Relaxed structures from a DFT study of an adlayer of CH3CH(CH2)CH3 on Al-terminated Al3Ta(110)

They can include metastable forms and reference structures, such as a clean host or a free molecule. Learned potentials proposed many of the starting structures, and made any amorphous part.

A slab (Al66C40H90Ta18), relaxed in rev-vdW-DF2 with the first 48 atoms held:
214
Lattice="10.8783 0 0 -2.7196 12.8247 0 0 0 27.5" pbc="T T F"
Al 1.36 2.138 6
Al 4.079 2.138 6
Al 6.799 2.138 6
Al 9.518 2.138 6
Al -1.36 6.412 6
Al 1.36 6.412 6
Al 4.079 6.412 6
Al 6.799 6.412 6
Al -1.36 10.687 6
Al 1.36 10.687 6
Al 4.079 10.687 6
Al 6.799 10.687 6
Al 0 0 7.36
Ta 2.72 0 7.36
Al 5.439 0 7.36
Ta 8.159 0 7.36
Ta 0 4.275 7.36
Al 2.72 4.275 7.36
Ta 5.439 4.275 7.36
Al 8.159 4.275 7.36
Al 0 8.55 7.36
Ta 2.72 8.55 7.36
Al 5.439 8.55 7.36
Ta 8.159 8.55 7.36
Al 1.36 2.138 8.72
Al 4.079 2.138 8.72
Al 6.799 2.138 8.72
Al 9.518 2.138 8.72
Al -1.36 6.412 8.72
Al 1.36 6.412 8.72
Al 4.079 6.412 8.72
Al 6.799 6.412 8.72
Al -1.36 10.687 8.72
Al 1.36 10.687 8.72
Al 4.079 10.687 8.72
Al 6.799 10.687 8.72
Ta 0 0 10.079
Al 2.72 0 10.079
Ta 5.439 0 10.079
Al 8.159 0 10.079
Al 0 4.275 10.079
Ta 2.72 4.275 10.079
Al 5.439 4.275 10.079
Ta 8.159 4.275 10.079
Ta 0 8.55 10.079
Al 2.72 8.55 10.079
Ta 5.439 8.55 10.079
Al 8.159 8.55 10.079
Al -1.345 6.412 11.313
Al 4.081 6.391 11.33
Al 1.339 10.679 11.34
Al 6.777 10.686 11.327
Al 1.341 2.16 11.409
Al 6.816 2.161 11.357
Al 4.077 2.135 11.503
Al 1.389 6.412 11.527
Al 6.819 6.398 11.524
Al 9.531 2.157 11.621
Al 4.059 10.645 11.607
Al -1.387 10.655 11.563
Ta -0.115 12.817 12.727
Al 8.226 4.275 12.842
Ta 0.061 4.364 12.759
Ta 2.7 8.512 12.821
Ta 8.121 8.54 12.82
Ta 5.344 12.821 12.81
Ta 5.506 4.257 12.877
Al 0.016 8.515 12.881
Al 5.437 8.46 12.899
Al 2.614 12.815 12.924
Al 8.082 12.757 12.932
Al 2.762 4.152 13.048
Al 6.74 2.105 13.906
Al 4.076 6.34 13.892
Al -1.352 6.413 13.869
Al 6.634 10.719 13.872
Al 1.214 10.809 13.876
Al 1.159 2.046 14.018
Al 3.833 1.788 14.406
Al 1.313 6.504 14.534
Al 6.82 6.494 14.497
H 0.192 4.41 14.763
H 2.984 8.54 14.897
H 8.409 8.612 14.898
Al -1.354 11.298 14.946
Al 3.897 11.343 14.918
Al 9.018 0.542 15.166
C 6.155 3.745 15.216
C 0.32 3.376 15.269
H 8.852 4.835 15.323
H 0.864 9.264 15.29
C 3.522 9.399 15.419
H 6.972 4.435 15.463
C -1.864 9.399 15.458
H 6.698 2.814 15.639
H 3.578 5.258 15.576
H 6.471 9.47 15.57
H 1.284 3.622 15.744
H 4.949 7.852 15.681
H -0.758 7.608 15.793
H 4.435 0.098 16.07
H 2.704 9.708 16.086
H 8.223 9.76 16.129
H 9.371 2.627 16.231
H 4.322 3.192 16.173
C 4.402 1.178 16.305
H 5.456 1.477 16.344
C 5.098 3.944 16.301
C 9.346 4.72 16.299
C 4.375 5.244 16.34
H 5.052 6.098 16.261
C -0.871 8.591 16.312
C 4.603 8.717 16.282
C 0.518 9.166 16.332
C 10.111 3.435 16.356
H -0.861 5.577 16.476
C 5.826 9.594 16.457
H 1.84 5.206 16.622
H 8.303 6.668 16.564
H 7.094 7.852 16.552
H 5.593 10.649 16.596
C 1.616 6.278 16.739
H 2.595 6.754 16.654
C 7.229 6.783 16.697
H 0.071 12.011 16.668
H 1.231 8.483 16.787
H 0.571 10.135 16.833
C -1.021 12.01 16.848
H 1.451 0.252 16.85
H -0.159 1.102 16.878
H 1.881 2.107 16.921
C 4.004 12.019 16.895
H 6.222 0.147 17.029
C 9.821 0.491 17.004
H 8.56 4.735 17.049
H 5.069 12.266 16.987
H 7.487 12.289 17.025
H 3.84 5.313 17.29
H 6.434 9.299 17.308
H 7.376 1.639 17.371
H 2.963 3.38 17.508
C 5.78 3.75 17.632
H 6.739 4.25 17.584
C 4.1 8.167 17.636
C 3.729 1.355 17.703
C 2.612 2.36 17.696
H 3.018 8.25 17.705
C -1.362 8.272 17.726
H 3.658 10.083 17.677
H 3.232 0.4 17.846
H 5.962 2.703 17.817
C -0.168 3.408 17.759
H 0.705 4.054 17.756
H 4.366 7.121 17.779
H 8.455 8.456 17.82
H 7.727 10.419 17.808
H 1.51 11.483 17.775
H -1.182 7.223 17.969
H 0.144 2.427 18.095
C 3.629 11.085 18.069
C 8.011 1.825 18.243
H 8.419 2.831 18.15
C 6.878 6.497 18.242
C 9.084 0.774 18.339
H 5.89 6.026 18.272
C 1.205 6.369 18.285
H -0.589 10.494 18.255
C -1.231 11.379 18.262
H 0.18 5.98 18.37
H 10.017 3.817 18.505
H 5.214 4.157 18.479
H 4.512 8.698 18.496
H -0.865 8.86 18.497
H 5.838 12.668 18.539
H 0.994 8.603 18.592
C 8.253 10.88 18.644
C 2.215 11.259 18.58
H 2.096 2.366 18.667
H 7.954 4.562 18.758
H 6.377 8.641 18.799
H 2.124 4.409 18.854
H 5.534 1.136 19.006
C 4.516 1.538 19.028
H 7.626 11.681 19.037
H 7.38 1.82 19.145
C 7.817 5.592 19.085
C 1.249 7.684 19.112
H 1.876 10.351 19.102
H 5.579 10.811 19.102
C 2.091 5.451 19.163
H 3.126 5.831 19.196
H 8.814 6.044 19.19
C 6.755 7.711 19.218
C 4.529 11.059 19.316
H 2.177 12.075 19.305
H 1.814 0.438 19.396
H 4.565 2.58 19.358
H 8.341 10.13 19.445
H 0.086 0.865 19.537
C -0.736 12.185 19.49
C 9.895 1.052 19.636
H 2.243 7.829 19.559
H 7.719 7.942 19.693
H 0.326 12.037 19.687
H 3.973 1.007 19.822
H 4.501 12.017 19.861
H 9.773 2.092 19.971
H 6.062 7.429 20.028
H 0.542 7.583 19.952
H 4.15 10.293 20.015
H 7.393 5.524 20.1
H 1.715 5.471 20.2
H -1.271 11.85 20.393
H 9.527 0.41 20.453

A slab (Al66C40H90Ta18), relaxed in rev-vdW-DF2 with the first 48 atoms held:
214
Lattice="10.8783 0 0 -2.7196 12.8247 0 0 0 27.5" pbc="T T F"
Al 1.36 2.138 6
Al 4.079 2.138 6
Al 6.799 2.138 6
Al 9.518 2.138 6
Al -1.36 6.412 6
Al 1.36 6.412 6
Al 4.079 6.412 6
Al 6.799 6.412 6
Al -1.36 10.687 6
Al 1.36 10.687 6
Al 4.079 10.687 6
Al 6.799 10.687 6
Al 0 0 7.36
Ta 2.72 0 7.36
Al 5.439 0 7.36
Ta 8.159 0 7.36
Ta 0 4.275 7.36
Al 2.72 4.275 7.36
Ta 5.439 4.275 7.36
Al 8.159 4.275 7.36
Al 0 8.55 7.36
Ta 2.72 8.55 7.36
Al 5.439 8.55 7.36
Ta 8.159 8.55 7.36
Al 1.36 2.138 8.72
Al 4.079 2.138 8.72
Al 6.799 2.138 8.72
Al 9.518 2.138 8.72
Al -1.36 6.412 8.72
Al 1.36 6.412 8.72
Al 4.079 6.412 8.72
Al 6.799 6.412 8.72
Al -1.36 10.687 8.72
Al 1.36 10.687 8.72
Al 4.079 10.687 8.72
Al 6.799 10.687 8.72
Ta 0 0 10.079
Al 2.72 0 10.079
Ta 5.439 0 10.079
Al 8.159 0 10.079
Al 0 4.275 10.079
Ta 2.72 4.275 10.079
Al 5.439 4.275 10.079
Ta 8.159 4.275 10.079
Ta 0 8.55 10.079
Al 2.72 8.55 10.079
Ta 5.439 8.55 10.079
Al 8.159 8.55 10.079
Al 1.338 2.155 11.333
Al -1.346 6.406 11.32
Al 4.083 6.397 11.332
Al 1.34 10.679 11.339
Al 6.774 10.687 11.328
Al 6.815 2.164 11.356
Al 4.07 2.147 11.507
Al 1.387 6.408 11.543
Al 6.82 6.401 11.523
Al 9.522 2.153 11.617
Al -1.391 10.656 11.578
Al 4.055 10.65 11.603
Ta 2.608 0.002 12.726
Ta 0.074 4.313 12.805
Al 8.234 4.286 12.84
Ta 2.708 8.52 12.824
Ta 8.134 8.522 12.814
Ta 5.335 12.819 12.809
Ta 5.514 4.271 12.876
Al 0.03 8.507 12.889
Al 5.444 8.49 12.892
Al 2.606 12.819 12.931
Al 8.083 12.81 12.949
Al 2.783 4.224 13.05
Al 1.293 2.13 13.845
Al 6.727 2.119 13.905
Al -1.296 6.39 13.884
Al 4.094 6.366 13.898
Al 6.687 10.737 13.871
Al 1.198 10.809 13.876
Al 3.869 1.846 14.395
Al 6.852 6.562 14.497
Al 1.323 6.453 14.564
H 3.051 8.53 14.897
H 8.521 8.687 14.873
Al 3.878 11.354 14.918
Al -1.355 11.384 14.972
Al 8.892 0.513 15.189
C 0.254 3.374 15.188
C 6.167 3.795 15.212
H 8.784 5.034 15.292
H 0.923 9.311 15.308
C 3.562 9.41 15.41
H 1.085 4.003 15.53
H 6.997 4.469 15.456
C -1.806 9.477 15.486
H 0.628 2.349 15.553
H 6.687 2.853 15.639
H 3.604 5.384 15.593
H 6.522 9.608 15.606
H 5.05 7.931 15.675
H -0.695 7.692 15.842
H 4.384 0.188 16.104
H 9.237 2.789 16.079
H 2.739 9.7 16.075
H 8.247 9.774 16.146
H 4.312 3.296 16.163
C 10.02 3.555 16.23
C 9.353 4.888 16.223
H 5.125 6.182 16.239
C 4.386 1.271 16.32
H 5.451 1.538 16.349
C 5.109 4.026 16.292
C 4.426 5.348 16.332
C -0.811 8.678 16.347
C 4.665 8.776 16.279
H -0.786 5.694 16.365
C 0.577 9.255 16.354
C 5.848 9.7 16.478
H 8.35 6.861 16.556
H 7.045 7.938 16.579
H 5.572 10.743 16.621
H 1.919 5.214 16.719
H 2.575 6.802 16.738
C 7.272 6.882 16.704
H 0.038 12.152 16.689
C 1.625 6.272 16.808
H 1.289 8.581 16.826
H 0.637 10.241 16.826
H 1.415 0.393 16.86
H 10.613 1.148 16.853
H 2.055 2.548 16.866
C 3.907 12.017 16.918
C -1.055 12.148 16.863
H 6.073 0.117 17.025
C 9.724 0.529 17.001
H 8.624 4.945 17.026
H 7.418 12.337 17.029
H 4.95 12.317 17.068
H 3.909 5.441 17.29
H 6.45 9.42 17.338
H 7.235 1.574 17.451
C -0.247 3.474 17.628
C 5.783 3.824 17.626
H 0.592 4.163 17.639
H 6.752 4.306 17.581
C 4.189 8.206 17.631
C 3.725 1.494 17.717
C 2.699 2.594 17.75
H 3.104 8.204 17.69
H 3.471 10.076 17.698
H 3.148 0.583 17.845
H 5.942 2.775 17.814
H 3.146 3.59 17.796
H 4.531 7.187 17.794
C -1.308 8.394 17.767
H 7.73 10.512 17.826
H 0.132 2.493 17.896
H 8.514 8.615 17.856
H 1.42 11.643 17.907
H 8.332 2.847 17.986
H -1.168 7.344 18.024
C 3.52 11.08 18.093
C 7.938 1.862 18.237
C 6.95 6.555 18.244
H 5.966 6.08 18.274
C 1.156 6.391 18.334
H -0.601 10.641 18.267
C -1.257 11.516 18.28
C 9.027 0.83 18.352
H 9.94 3.8 18.414
H 0.097 6.098 18.392
H 5.222 4.242 18.472
H 4.55 8.779 18.485
H -0.789 8.976 18.529
H 2.069 2.488 18.645
H 1.106 8.637 18.589
H 5.805 12.722 18.606
H 8.017 4.605 18.716
C 8.239 10.988 18.663
C 2.138 11.331 18.67
H 6.443 8.684 18.819
H 5.529 1.133 18.991
C 4.537 1.591 19.038
H 5.51 10.779 19.044
H 1.734 4.362 19.065
C 7.891 5.631 19.063
C 1.311 7.716 19.125
H 7.591 11.773 19.053
H 7.385 1.965 19.183
H 3.002 5.597 19.221
H 8.892 6.072 19.172
C 6.828 7.755 19.234
H 1.753 10.426 19.163
C 1.914 5.415 19.266
C 4.47 11.024 19.3
H 1.806 0.587 19.394
H 0.079 1.049 19.438
H 4.651 2.619 19.394
H 2.184 12.111 19.433
H 2.326 7.798 19.542
H 8.344 10.242 19.466
C -0.777 12.332 19.51
C 9.887 1.178 19.597
H 7.792 7.987 19.707
H 0.274 12.16 19.742
H 3.976 1.072 19.828
H 9.727 2.217 19.917
H 4.467 11.979 19.852
H 6.138 7.465 20.044
H 0.622 7.685 19.985
H 4.115 10.256 20.01
H 7.472 5.548 20.079
H 1.604 5.6 20.308
H 9.604 0.537 20.447
H -1.348 12.03 20.403
